Relaxed point defects in MgZn5O6 (P31m)

Each is one defect in a periodic cell, named by the atoms that it adds and removes. Nearby atoms may have rearranged, and its site needn't be the most stable one. Unless it was free, the lattice is the bulk crystal's, which may come from another functional.

One Zn vacancy (Mg12O72Zn59, charge -2), relaxed in r2SCAN:
143
Lattice="11.2241 0 -5.1953 -5.612 9.7203 -5.1953 5.612 9.7203 5.1953" pbc="T T T"
Mg 5.645 9.721 -10.341
O 5.407 9.72 -8.462
Zn 7.476 6.511 -7.783
Zn 4.701 8.114 -7.785
Zn 1.886 9.72 -7.789
Zn 4.7 11.325 -7.784
Zn 7.477 12.926 -7.784
O -3.755 9.72 -5.863
O 10.309 1.603 -5.832
O 7.496 3.227 -5.799
O 4.657 4.849 -5.803
O 10.279 4.851 -5.804
O 7.483 6.436 -5.793
O 1.856 6.46 -5.799
O -0.932 8.12 -5.835
O 4.658 8.085 -5.788
O 10.325 8.099 -5.794
O 1.849 9.72 -5.803
O -0.932 11.321 -5.835
O 10.325 11.342 -5.794
O 4.658 11.356 -5.788
O 1.856 12.981 -5.799
O 7.484 13.004 -5.794
O 4.657 14.592 -5.803
O 10.279 14.589 -5.804
O 7.496 16.213 -5.799
O 10.309 17.838 -5.832
O 7.473 9.72 -5.472
Zn 8.412 8.105 -5.265
Zn 8.414 11.334 -5.265
Zn 8.452 1.605 -5.178
Mg 8.421 4.843 -5.192
Zn -0.025 6.504 -5.182
Zn 5.616 6.479 -5.202
Zn 2.791 8.095 -5.205
Mg -0.015 9.72 -5.19
Mg 5.603 9.721 -5.233
Zn 2.79 11.346 -5.205
Zn -0.025 12.937 -5.183
Zn 5.617 12.962 -5.203
Mg 8.421 14.597 -5.192
Zn 8.452 17.835 -5.177
Zn -2.826 8.137 -5.149
Zn -2.826 11.304 -5.15
O -2.721 7.942 -3.267
O -2.722 11.494 -3.267
O 8.384 1.643 -3.204
O 5.593 3.238 -3.223
O 11.208 3.261 -3.217
O 2.807 4.847 -3.234
O 8.411 4.852 -3.224
O 0.026 6.468 -3.206
O 5.603 6.466 -3.207
O 11.236 6.48 -3.213
O 2.795 8.09 -3.213
O 8.443 8.055 -3.207
O 0.018 9.72 -3.225
O 5.549 9.721 -3.223
O 11.239 9.72 -3.224
O 2.794 11.351 -3.213
O 8.442 11.385 -3.206
O 0.026 12.973 -3.207
O 5.602 12.975 -3.208
O 11.236 12.959 -3.213
O 2.807 14.594 -3.234
O 8.411 14.589 -3.224
O 5.593 16.202 -3.223
O 11.207 16.178 -3.217
O 8.385 17.796 -3.203
Zn 7.479 9.72 -2.766
Zn 4.661 1.607 -2.604
Zn 1.869 3.22 -2.604
Zn 7.46 3.243 -2.584
Zn 4.665 4.85 -2.586
Zn -0.946 4.873 -2.594
Zn 10.284 4.866 -2.591
Zn 1.874 6.464 -2.584
Zn 7.479 6.476 -2.6
Zn 13.104 6.493 -2.585
Zn -0.971 8.118 -2.587
Zn 4.667 8.091 -2.602
Zn 10.293 8.1 -2.602
Zn 1.87 9.72 -2.594
Zn 13.107 9.718 -2.588
Zn -0.971 11.322 -2.588
Zn 10.292 11.339 -2.601
Zn 4.666 11.35 -2.602
Zn 13.105 12.944 -2.585
Zn 1.874 12.977 -2.584
Zn 7.478 12.964 -2.601
Zn -0.946 14.567 -2.594
Zn 4.664 14.591 -2.585
Zn 10.284 14.573 -2.591
Zn 1.869 16.221 -2.604
Zn 7.459 16.197 -2.584
Zn 4.661 17.833 -2.604
O 7.464 9.721 -0.715
O 1.869 3.242 -0.641
O 4.652 4.846 -0.606
O 1.89 6.453 -0.604
O 7.477 6.463 -0.615
O 4.68 8.1 -0.618
O 10.306 8.117 -0.617
O 1.869 9.72 -0.608
O 13.097 9.72 -0.61
O 4.68 11.341 -0.618
O 10.306 11.324 -0.617
O 1.891 12.988 -0.604
O 7.476 12.978 -0.615
O 4.652 14.595 -0.606
O 1.869 16.198 -0.641
Zn 8.407 8.12 -0.076
Mg 5.623 9.721 -0.058
Zn 8.406 11.321 -0.076
Zn 0.009 3.226 -0.004
Mg 2.796 4.83 0.022
Mg 8.411 4.862 0.001
Zn 0.006 6.471 -0.009
Zn 5.602 6.467 -0.011
Zn 11.229 6.485 -0.01
Zn 2.806 8.091 -0.011
Mg 0.002 9.72 0.001
Mg 11.239 9.72 -0.002
Zn 2.805 11.349 -0.01
Zn 0.007 12.97 -0.009
Zn 5.602 12.975 -0.011
Zn 11.229 12.955 -0.011
Mg 2.797 14.611 0.022
Mg 8.411 14.579 0.002
Zn 0.009 16.215 -0.004
O 8.416 8.106 1.917
O 5.618 9.721 1.908
O 8.415 11.335 1.917
O 2.8 4.891 1.98
O 5.608 6.476 1.968
O 2.818 8.11 1.973
O 11.23 9.72 1.954
O 2.817 11.328 1.973
O 5.608 12.965 1.968
O 2.8 14.547 1.98
Zn 4.695 8.11 2.591
Zn 7.483 9.72 2.576
Zn 4.695 11.33 2.591
